Relaxed structures from a DFT study of these cases:
- Mo(CO)6 adsorbed on a full inhibitor layer of butanoic acid (bound by nPrCOOH → C4H7O* + O* + ½ H2; 3.9 per nm²) on bare Mo(110)
- the reaction [O]* + Mo(CO)6 → [O]Mo(CO)5* + CO at a full inhibitor layer of butanoic acid (bound by nPrCOOH → C4H7O* + O* + ½ H2; 3.9 per nm²) on bare Mo(110)
- the reaction Mo(CO)6 → Mo(CO)5* + CO* at a full inhibitor layer of butanoic acid (bound by nPrCOOH → C4H7O* + O* + ½ H2; 3.9 per nm²) on bare Mo(110)
- Mo(CO)6 adsorbed on a full inhibitor layer of butanoic acid (bound by nPrCOOH → C4H7O* + O* + ½ H2; 3.9 per nm²), less one molecule per cell, on bare Mo(110)
- the reaction Mo(CO)6 → Mo(CO)5* + CO* at a full inhibitor layer of butanoic acid (bound by nPrCOOH → C4H7O* + O* + ½ H2; 3.9 per nm²), less one molecule per cell, on bare Mo(110)
- the reaction [O]* + Mo(CO)6 → [O]Mo(CO)5* + CO at a full inhibitor layer of butanoic acid (bound by nPrCOOH → C4H7O* + O* + ½ H2; 3.9 per nm²), less one molecule per cell, on bare Mo(110)

They can include metastable forms and reference structures, such as a clean host or a free molecule. Learned potentials proposed many of the starting structures, and made any amorphous part.

A slab (C26H35Mo89O16), relaxed in r2SCAN+rVV10 with the first 44 atoms held:
166
Lattice="12.9631 0 0 -6.1003 11.8623 0 0 0 27.5" pbc="T T F"
Mo 6.482 0 6
Mo 9.15 0.539 6
Mo 11.819 1.078 6
Mo 1.525 1.618 6
Mo 4.194 2.157 6
Mo 6.863 2.696 6
Mo 9.532 3.235 6
Mo -0.762 3.774 6
Mo 1.906 4.314 6
Mo 4.575 4.853 6
Mo 7.244 5.392 6
Mo -3.05 5.931 6
Mo -0.381 6.47 6
Mo 2.288 7.01 6
Mo 4.957 7.549 6
Mo 7.625 8.088 6
Mo -2.669 8.627 6
Mo 0 9.166 6
Mo 2.669 9.706 6
Mo 5.338 10.245 6
Mo -4.957 10.784 6
Mo -2.288 11.323 6
Mo 0 0 8.223
Mo 2.669 0.539 8.223
Mo 5.338 1.078 8.223
Mo 8.007 1.618 8.223
Mo 10.676 2.157 8.223
Mo 0.381 2.696 8.223
Mo 3.05 3.235 8.223
Mo 5.719 3.774 8.223
Mo 8.388 4.314 8.223
Mo -1.906 4.853 8.223
Mo 0.763 5.392 8.223
Mo 3.431 5.931 8.223
Mo 6.1 6.47 8.223
Mo 8.769 7.01 8.223
Mo -1.525 7.549 8.223
Mo 1.144 8.088 8.223
Mo 3.813 8.627 8.223
Mo 6.482 9.166 8.223
Mo -3.813 9.706 8.223
Mo -1.144 10.245 8.223
Mo 1.525 10.784 8.223
Mo 4.194 11.323 8.223
Mo 6.474 0.006 10.437
Mo 9.151 0.523 10.422
Mo 4.191 2.196 10.408
Mo 6.893 2.675 10.42
Mo 9.56 3.237 10.419
Mo -3.034 5.944 10.448
Mo 2.277 7.011 10.371
Mo 2.676 9.66 10.414
Mo 11.821 1.091 10.492
Mo 1.54 1.655 10.47
Mo -0.757 3.791 10.455
Mo 1.906 4.335 10.48
Mo 4.593 4.833 10.492
Mo 7.27 5.38 10.504
Mo -0.397 6.516 10.452
Mo 4.96 7.522 10.505
Mo 7.6 8.071 10.471
Mo -2.662 8.643 10.476
Mo -0.037 9.194 10.464
Mo 5.355 10.252 10.487
Mo -4.949 10.786 10.483
Mo -2.283 11.362 10.461
Mo 2.64 0.649 12.574
Mo 5.335 1.108 12.597
Mo 8.024 1.596 12.574
Mo 10.683 2.092 12.639
Mo 8.424 4.269 12.603
Mo 0.696 5.466 12.594
Mo 3.798 8.587 12.599
Mo -3.799 9.807 12.59
Mo 1.578 10.788 12.602
Mo 0.031 0.154 12.731
Mo 0.386 2.775 12.719
Mo 5.695 3.662 12.657
Mo -1.891 4.862 12.689
Mo 3.338 6.03 12.69
Mo 8.801 7.113 12.669
Mo 1.124 8.129 12.671
Mo 6.511 9.142 12.692
Mo -1.134 10.312 12.726
Mo 4.154 11.26 12.666
Mo 3.081 3.299 12.772
Mo -1.559 7.576 12.757
Mo 6.044 6.361 12.943
O 6.991 4.606 13.838
O 4.906 9.729 13.806
O 11.367 0.575 13.867
O -1.263 3.285 13.879
O 2.662 7.54 13.909
C 6.96 0.212 14.094
C 1.47 4.279 14.126
O 9.524 5.426 14.083
O -5.318 10.412 14.11
C 4.592 5.38 14.245
C 7.265 7.497 14.175
C -4.341 11.399 14.159
O 4.451 4.011 14.327
C -2.62 6.528 14.3
O -0.501 11.803 14.291
O 1.741 2.997 14.43
C 0.09 8.838 14.362
O -1.255 8.996 14.359
H 8.197 1.956 14.624
H 0.532 6.074 14.897
C 7.623 1.09 15.117
C 1.124 5.211 15.274
O 7.416 7.744 15.387
H 3.164 11.585 15.381
H 2.933 0.688 15.504
H 2.046 5.667 15.644
H 1.689 9.445 15.633
C -3.939 11.771 15.556
H 6.864 1.618 15.703
C 0.711 8.974 15.733
H 0.465 1.2 15.849
C -2.508 6.894 15.762
Mo 5.612 6.472 15.949
H -2.949 7.892 15.872
C 8.668 0.401 16.001
H 10.136 1.992 15.982
H -0.623 4.208 16.041
H -1.45 7.022 16.008
C 4.436 8.162 16.046
H -3.471 10.895 16.029
H 0.946 7.953 16.071
C 0.975 0.397 16.393
C 0.365 4.506 16.4
C 6.656 4.78 16.379
H 8.776 5.748 16.388
O 3.833 9.059 16.434
H -0.273 10.723 16.521
H -5.847 11.444 16.493
H 0.903 3.584 16.635
C 9.585 1.387 16.709
C 9.784 5.948 16.744
H 2.04 11.636 16.724
O 7.084 3.805 16.812
H 10.302 4.984 16.764
C 4.22 5.383 16.79
H -1.123 9.232 16.842
C -0.126 9.676 16.8
H 10.319 0.854 17.316
O 3.501 4.664 17.339
H 9.023 2.061 17.357
H -0.232 6.318 17.453
C 0.269 5.368 17.65
H 2.136 1.718 17.661
C 1.424 0.894 17.759
C 6.002 7.048 17.842
H 1.261 5.589 18.047
C -3.252 6.557 18.137
H -3.833 7.483 18.118
C 0.543 9.57 18.166
H 1.554 9.982 18.151
H 1.91 0.099 18.329
H 0.575 1.252 18.345
H -0.299 4.855 18.428
H -2.26 6.795 18.53
H 0.626 8.526 18.478
H 9.228 5.876 18.841
O 6.172 7.342 18.937
H -0.027 10.103 18.928

A slab (C26H35Mo89O16), relaxed in r2SCAN+rVV10 with the first 44 atoms held:
166
Lattice="12.9631 0 0 -6.1003 11.8623 0 0 0 27.5" pbc="T T F"
Mo 6.482 0 6
Mo 9.15 0.539 6
Mo 11.819 1.078 6
Mo 1.525 1.618 6
Mo 4.194 2.157 6
Mo 6.863 2.696 6
Mo 9.532 3.235 6
Mo -0.762 3.774 6
Mo 1.906 4.314 6
Mo 4.575 4.853 6
Mo 7.244 5.392 6
Mo -3.05 5.931 6
Mo -0.381 6.47 6
Mo 2.288 7.01 6
Mo 4.957 7.549 6
Mo 7.625 8.088 6
Mo -2.669 8.627 6
Mo 0 9.166 6
Mo 2.669 9.706 6
Mo 5.338 10.245 6
Mo -4.957 10.784 6
Mo -2.288 11.323 6
Mo 0 0 8.223
Mo 2.669 0.539 8.223
Mo 5.338 1.078 8.223
Mo 8.007 1.618 8.223
Mo 10.676 2.157 8.223
Mo 0.381 2.696 8.223
Mo 3.05 3.235 8.223
Mo 5.719 3.774 8.223
Mo 8.388 4.314 8.223
Mo -1.906 4.853 8.223
Mo 0.763 5.392 8.223
Mo 3.431 5.931 8.223
Mo 6.1 6.47 8.223
Mo 8.769 7.01 8.223
Mo -1.525 7.549 8.223
Mo 1.144 8.088 8.223
Mo 3.813 8.627 8.223
Mo 6.482 9.166 8.223
Mo -3.813 9.706 8.223
Mo -1.144 10.245 8.223
Mo 1.525 10.784 8.223
Mo 4.194 11.323 8.223
Mo 6.475 0.006 10.437
Mo 9.151 0.523 10.422
Mo 4.192 2.195 10.407
Mo 6.894 2.675 10.42
Mo 9.56 3.237 10.418
Mo -3.035 5.945 10.449
Mo 2.277 7.011 10.371
Mo 2.676 9.66 10.414
Mo 11.82 1.091 10.492
Mo 1.54 1.656 10.471
Mo -0.758 3.791 10.456
Mo 1.905 4.335 10.48
Mo 4.593 4.832 10.491
Mo 7.269 5.38 10.503
Mo -0.397 6.516 10.452
Mo 4.96 7.522 10.505
Mo 7.6 8.071 10.472
Mo -2.662 8.644 10.476
Mo -0.037 9.194 10.464
Mo 5.355 10.253 10.486
Mo -4.949 10.786 10.484
Mo -2.283 11.362 10.461
Mo 2.643 0.647 12.574
Mo 5.335 1.108 12.598
Mo 8.024 1.596 12.574
Mo 10.683 2.092 12.64
Mo 8.425 4.269 12.602
Mo 0.697 5.466 12.593
Mo 3.798 8.587 12.599
Mo -3.801 9.806 12.591
Mo 1.578 10.787 12.602
Mo 0.031 0.156 12.731
Mo 0.385 2.777 12.72
Mo 5.695 3.663 12.655
Mo -1.89 4.861 12.689
Mo 3.339 6.027 12.689
Mo 8.801 7.113 12.668
Mo 1.126 8.127 12.671
Mo 6.511 9.142 12.692
Mo -1.133 10.313 12.726
Mo 4.155 11.259 12.664
Mo 3.082 3.297 12.772
Mo -1.559 7.576 12.757
Mo 6.045 6.361 12.943
O 6.991 4.606 13.836
O 4.905 9.729 13.807
O 11.366 0.575 13.867
O -1.264 3.286 13.881
O 2.667 7.539 13.909
C 6.962 0.211 14.094
C 1.472 4.282 14.127
O 9.524 5.428 14.084
O -5.318 10.413 14.11
C 4.592 5.377 14.246
C 7.257 7.498 14.176
C -4.345 11.404 14.16
O 4.452 4.008 14.327
C -2.619 6.528 14.3
O -0.499 11.804 14.293
O 1.741 2.999 14.429
C 0.092 8.841 14.36
O -1.254 8.996 14.357
H 8.202 1.954 14.624
H 0.523 6.069 14.902
C 7.626 1.089 15.117
C 1.125 5.212 15.276
O 7.416 7.742 15.387
H 3.165 11.581 15.381
H 2.922 0.695 15.51
H 2.045 5.677 15.641
H 1.692 9.448 15.632
C -3.95 11.779 15.558
H 6.868 1.619 15.703
C 0.712 8.978 15.731
H 0.464 1.221 15.847
C -2.507 6.896 15.762
Mo 5.613 6.465 15.949
H -2.957 7.89 15.87
C 8.672 0.4 16
H 10.144 1.986 15.979
H -1.45 7.036 16.006
C 4.437 8.155 16.047
H -3.486 10.903 16.035
H -0.605 4.185 16.052
H 0.946 7.957 16.07
C 0.959 0.407 16.388
C 0.38 4.5 16.406
C 6.663 4.776 16.377
H 8.79 5.733 16.391
O 3.836 9.052 16.435
H -0.266 10.73 16.521
H -5.873 11.459 16.47
H 0.932 3.589 16.645
C 9.591 1.384 16.707
C 9.796 5.946 16.747
H 2.042 11.637 16.725
O 7.093 3.801 16.809
H 10.325 4.988 16.769
C 4.222 5.367 16.78
H -1.124 9.241 16.836
C -0.124 9.681 16.798
H 10.323 0.85 17.315
O 3.504 4.64 17.32
H 9.031 2.061 17.354
H -0.25 6.305 17.453
H 2.121 1.697 17.686
C 0.273 5.368 17.652
C 1.397 0.882 17.765
C 5.992 7.037 17.847
H 1.262 5.613 18.041
C -3.247 6.559 18.138
H -3.84 7.476 18.116
C 0.54 9.569 18.165
H 1.554 9.976 18.154
H 1.865 0.073 18.331
H 0.546 1.244 18.344
H -0.278 4.848 18.437
H -2.258 6.811 18.528
H 0.617 8.524 18.475
H 9.244 5.874 18.845
O 6.157 7.325 18.944
H -0.03 10.103 18.927

A slab (C26H35Mo89O16), relaxed in r2SCAN+rVV10 with the first 44 atoms held:
166
Lattice="12.9631 0 0 -6.1003 11.8623 0 0 0 27.5" pbc="T T F"
Mo 6.482 0 6
Mo 9.15 0.539 6
Mo 11.819 1.078 6
Mo 1.525 1.618 6
Mo 4.194 2.157 6
Mo 6.863 2.696 6
Mo 9.532 3.235 6
Mo -0.762 3.774 6
Mo 1.906 4.314 6
Mo 4.575 4.853 6
Mo 7.244 5.392 6
Mo -3.05 5.931 6
Mo -0.381 6.47 6
Mo 2.288 7.01 6
Mo 4.957 7.549 6
Mo 7.625 8.088 6
Mo -2.669 8.627 6
Mo 0 9.166 6
Mo 2.669 9.706 6
Mo 5.338 10.245 6
Mo -4.957 10.784 6
Mo -2.288 11.323 6
Mo 0 0 8.223
Mo 2.669 0.539 8.223
Mo 5.338 1.078 8.223
Mo 8.007 1.618 8.223
Mo 10.676 2.157 8.223
Mo 0.381 2.696 8.223
Mo 3.05 3.235 8.223
Mo 5.719 3.774 8.223
Mo 8.388 4.314 8.223
Mo -1.906 4.853 8.223
Mo 0.763 5.392 8.223
Mo 3.431 5.931 8.223
Mo 6.1 6.47 8.223
Mo 8.769 7.01 8.223
Mo -1.525 7.549 8.223
Mo 1.144 8.088 8.223
Mo 3.813 8.627 8.223
Mo 6.482 9.166 8.223
Mo -3.813 9.706 8.223
Mo -1.144 10.245 8.223
Mo 1.525 10.784 8.223
Mo 4.194 11.323 8.223
Mo 6.468 -0.001 10.437
Mo 9.134 0.54 10.427
Mo 4.198 2.191 10.408
Mo 6.883 2.683 10.448
Mo 9.54 3.254 10.439
Mo 2.312 6.982 10.393
Mo 2.684 9.651 10.414
Mo 11.811 1.099 10.492
Mo 1.535 1.643 10.461
Mo -0.769 3.79 10.459
Mo 1.903 4.32 10.469
Mo 4.603 4.852 10.454
Mo 7.254 5.37 10.52
Mo -3.041 5.951 10.465
Mo -0.384 6.508 10.461
Mo 4.973 7.532 10.494
Mo 7.605 8.087 10.458
Mo -2.646 8.641 10.466
Mo -0.023 9.181 10.457
Mo 5.347 10.264 10.482
Mo -4.941 10.793 10.475
Mo -2.28 11.347 10.456
Mo 2.626 0.623 12.578
Mo 5.319 1.069 12.596
Mo 8.027 1.634 12.604
Mo 0.75 5.449 12.581
Mo 8.842 7.093 12.61
Mo 3.8 8.581 12.6
Mo -3.802 9.782 12.58
Mo 1.579 10.777 12.568
Mo 0.018 0.161 12.714
Mo 10.668 2.099 12.653
Mo 0.372 2.774 12.723
Mo 3.043 3.316 12.677
Mo 8.373 4.288 12.666
Mo -1.864 4.851 12.694
Mo 3.485 5.95 12.666
Mo 1.12 8.133 12.662
Mo 6.482 9.169 12.679
Mo -1.114 10.282 12.735
Mo 4.146 11.269 12.652
Mo 5.637 3.71 12.754
Mo -1.558 7.567 12.769
Mo 6.13 6.498 12.887
O 2.664 7.391 13.805
O 4.879 9.747 13.8
O 11.364 0.578 13.862
O -1.266 3.277 13.9
O 6.877 4.834 13.963
C 6.98 0.167 14.082
C 1.535 4.252 14.127
O 9.515 5.424 14.08
O -5.345 10.415 14.082
C 7.273 7.612 14.206
C -4.355 11.382 14.153
C 4.815 2.722 14.329
C -2.579 6.479 14.311
O -0.466 11.713 14.279
O 1.773 2.948 14.378
C 0.109 8.771 14.389
O -1.222 8.967 14.397
H 8.179 1.904 14.689
H 0.711 6.045 14.992
C 7.649 0.993 15.144
C 1.265 5.145 15.321
O 7.652 7.937 15.292
H 3.194 11.472 15.288
O 4.501 2.249 15.371
H 2.93 0.614 15.539
C 4.681 6.949 15.628
H 1.774 9.277 15.632
C -3.965 11.722 15.558
Mo 5.678 5.2 15.696
H 2.217 5.533 15.699
C 0.763 8.878 15.748
H 6.885 1.443 15.783
C -2.445 6.79 15.783
H 0.475 1.197 15.852
H 10.197 1.874 15.917
H -2.889 7.779 15.941
C 8.736 0.276 15.956
H -1.382 6.914 16.013
O 4.205 7.944 15.962
H -3.535 10.822 16.021
H -0.495 4.146 16.053
H 0.929 7.845 16.09
C 0.947 0.364 16.385
C 0.493 4.427 16.428
H 8.845 5.624 16.437
H -0.12 10.684 16.534
H 7.061 11.433 16.452
C 9.7 1.228 16.647
H 1.018 3.497 16.656
H 10.384 4.827 16.679
C 9.879 5.797 16.746
H 2.139 11.495 16.687
C 6.657 3.805 16.829
C -0.018 9.634 16.821
C 4.248 4.643 16.898
H -1.035 9.239 16.879
C 6.411 6.273 17.131
H 10.478 0.667 17.166
H 9.189 1.859 17.376
H -0.11 6.227 17.489
O 3.451 4.226 17.622
H 2.14 1.603 17.706
O 7.11 3.213 17.701
C 0.392 5.278 17.684
C 1.389 0.812 17.77
O 6.788 6.906 18.017
H 1.38 5.499 18.088
H 1.697 9.858 18.145
C -3.06 6.325 18.174
H -3.614 7.263 18.243
C 0.663 9.506 18.178
H 0.545 1.194 18.347
H -4.273 11.844 18.33
H -0.179 4.759 18.457
H -2.041 6.509 18.518
H 0.691 8.463 18.503
H 9.44 5.618 18.864
H 0.136 10.081 18.941

A slab (C25H35Mo89O15), relaxed in r2SCAN+rVV10 with the first 44 atoms held:
164
Lattice="12.9631 0 0 -6.1003 11.8623 0 0 0 27.5" pbc="T T F"
Mo 6.482 0 6
Mo 9.15 0.539 6
Mo 11.819 1.078 6
Mo 1.525 1.618 6
Mo 4.194 2.157 6
Mo 6.863 2.696 6
Mo 9.532 3.235 6
Mo -0.762 3.774 6
Mo 1.906 4.314 6
Mo 4.575 4.853 6
Mo 7.244 5.392 6
Mo -3.05 5.931 6
Mo -0.381 6.47 6
Mo 2.288 7.01 6
Mo 4.957 7.549 6
Mo 7.625 8.088 6
Mo -2.669 8.627 6
Mo 0 9.166 6
Mo 2.669 9.706 6
Mo 5.338 10.245 6
Mo -4.957 10.784 6
Mo -2.288 11.323 6
Mo 0 0 8.223
Mo 2.669 0.539 8.223
Mo 5.338 1.078 8.223
Mo 8.007 1.618 8.223
Mo 10.676 2.157 8.223
Mo 0.381 2.696 8.223
Mo 3.05 3.235 8.223
Mo 5.719 3.774 8.223
Mo 8.388 4.314 8.223
Mo -1.906 4.853 8.223
Mo 0.763 5.392 8.223
Mo 3.431 5.931 8.223
Mo 6.1 6.47 8.223
Mo 8.769 7.01 8.223
Mo -1.525 7.549 8.223
Mo 1.144 8.088 8.223
Mo 3.813 8.627 8.223
Mo 6.482 9.166 8.223
Mo -3.813 9.706 8.223
Mo -1.144 10.245 8.223
Mo 1.525 10.784 8.223
Mo 4.194 11.323 8.223
Mo 6.475 0.005 10.443
Mo 9.143 0.53 10.423
Mo 4.184 2.179 10.406
Mo 6.878 2.673 10.428
Mo 9.543 3.25 10.439
Mo 2.306 6.988 10.391
Mo 2.68 9.651 10.416
Mo 11.815 1.098 10.49
Mo 1.539 1.651 10.478
Mo -0.767 3.795 10.459
Mo 1.917 4.322 10.49
Mo 4.591 4.836 10.481
Mo 7.257 5.37 10.49
Mo -3.043 5.958 10.464
Mo -0.385 6.512 10.454
Mo 4.962 7.523 10.49
Mo 7.605 8.09 10.454
Mo -2.646 8.645 10.464
Mo -0.025 9.187 10.462
Mo 5.353 10.259 10.485
Mo -4.941 10.79 10.479
Mo -2.276 11.36 10.47
Mo 2.636 0.633 12.592
Mo 5.319 1.123 12.625
Mo 8.021 1.612 12.591
Mo 10.68 2.101 12.64
Mo 5.659 3.691 12.591
Mo 8.376 4.274 12.639
Mo 0.714 5.46 12.583
Mo 8.841 7.091 12.601
Mo 3.813 8.575 12.596
Mo -3.812 9.792 12.589
Mo 1.594 10.765 12.592
Mo 0.021 0.162 12.718
Mo 0.387 2.782 12.73
Mo -1.887 4.853 12.695
Mo 3.424 5.964 12.715
Mo 1.16 8.109 12.672
Mo 6.478 9.163 12.672
Mo -1.119 10.297 12.72
Mo 4.15 11.264 12.655
Mo 3.084 3.329 12.783
Mo 6.134 6.481 12.827
Mo -1.539 7.572 12.755
O 4.884 9.743 13.81
O 11.36 0.58 13.859
O -1.268 3.278 13.891
O 6.815 4.76 13.868
O 2.709 7.461 13.888
C 7.016 0.193 14.085
C 1.487 4.277 14.138
O 9.491 5.445 14.063
O -5.334 10.378 14.08
C -4.392 11.396 14.166
C -2.629 6.536 14.287
C 7.146 7.51 14.258
O -0.445 11.767 14.268
O 1.731 2.99 14.447
C 0.161 8.813 14.375
O -1.182 8.981 14.366
H 8.276 1.917 14.62
H 0.435 6.06 14.785
C 7.709 1.041 15.116
Mo 5.077 4.754 15.202
C 1.02 5.22 15.234
O 7.504 7.817 15.346
H 3.284 11.557 15.348
C 4.887 2.767 15.508
H 2.791 0.679 15.581
C 4.767 6.719 15.648
C -4.068 11.757 15.581
H 6.984 1.56 15.743
H 1.891 5.73 15.655
C -2.56 6.915 15.748
H 1.803 9.29 15.659
H 0.313 1.17 15.803
H -2.995 7.917 15.838
C 0.779 8.918 15.75
H -0.809 4.315 15.923
C 8.773 0.352 15.975
O 4.64 1.773 16.046
H 10.222 1.961 15.975
H -1.509 7.044 16.019
O 4.494 7.729 16.12
H 0.904 7.883 16.106
H -3.617 10.881 16.069
C 0.182 4.538 16.32
H 8.708 5.759 16.346
C 0.797 0.361 16.361
H 6.937 11.403 16.409
H 0.644 3.575 16.548
C 3.665 4.512 16.542
H -0.093 10.749 16.496
C 9.66 1.358 16.694
C 9.705 5.979 16.723
H 2.156 11.572 16.693
C 6.279 4.696 16.767
H 10.235 5.022 16.775
H -1.038 9.323 16.834
C -0.013 9.701 16.796
H 10.384 0.849 17.332
H 9.069 2.033 17.319
O 2.987 4.251 17.44
H -0.362 6.346 17.415
C 0.091 5.37 17.593
H 1.882 1.669 17.707
O 6.928 4.584 17.71
C 1.172 0.839 17.755
H 1.076 5.534 18.029
C -3.367 6.612 18.103
H 8.976 7.51 18.059
C 0.632 9.578 18.17
H 1.668 9.926 18.16
H 1.635 0.038 18.337
H 0.291 1.182 18.302
H -0.523 4.859 18.336
H -2.387 6.9 18.494
H 0.647 8.536 18.502
H 9.139 5.925 18.816
H 0.089 10.16 18.916
